Trigonal Mo10Si6C from first principles

Mo10Si6C was modelled from Nb10Si6C (P-31m; itself a constructed crystal) by replacing Nb by Mo.

Method
The geometry is from r2SCAN (VASP, 520 eV cutoff) under symmetry constraints. Values from PBEsol (VASP) and the machine-learned potential PET-OMat-S follow a separate relaxation.

Computing times, on virtual CPUs of a shared Intel Xeon server
Method | k-points | One run
r2SCAN (VASP) | 5×5×6 | not given
r2SCAN (GPAW) | 5×5×6 | 4.1 min on 8 CPUs
PBEsol (VASP) | 5×5×6 | not given
PET-OMat-S | n/a | under 1 s on 1 CPU
One run is the wall time to compute the 17-atom cell from scratch, at fixed geometry with those k-points, plus any analysis of its bands, orbitals and charges, which differs between methods.

The formation energy's elemental references include diamond-cubic C. The density of states is a broadened average over interpolated bands, and can be 20% or more from the value at the Fermi level itself.

Properties
Method | Formation energy (eV/atom) | Volume per atom (Å³) | Bulk modulus (GPa) | Density of states within 0.4 eV of E_F (states/eV per atom)
r2SCAN | −0.343 | 13.77 | n/a | 0.75
PBEsol | −0.411 | 13.59 | n/a | 0.78
PET-OMat-S | −0.332 | 13.94 | 232 | n/a

It has no band gap in r2SCAN, and the states at the Fermi level are mainly Mo d.

Stability
At 0 K, PET-OMat-S finds no imaginary vibration in a supercell of 34 atoms.

Structure
The crystal is trigonal (P-31m). Its primitive cell in extended XYZ format, in Å:
17
Lattice="7.3128 0 0 -3.6564 6.3331 0 0 0 5.0531" pbc="T T T"
C 0 0 0
Si 2.913 0 3.77
Si 4.4 0 1.283
Si -1.456 2.523 3.77
Si -2.2 3.811 1.283
Si 2.2 3.811 3.77
Si 1.456 2.523 1.283
Mo 0 4.222 0
Mo 3.656 2.111 0
Mo 0 4.222 2.527
Mo 3.656 2.111 2.527
Mo 1.753 0 1.253
Mo 5.56 0 3.8
Mo -0.877 1.518 1.253
Mo -2.78 4.815 3.8
Mo 2.78 4.815 1.253
Mo 0.877 1.518 3.8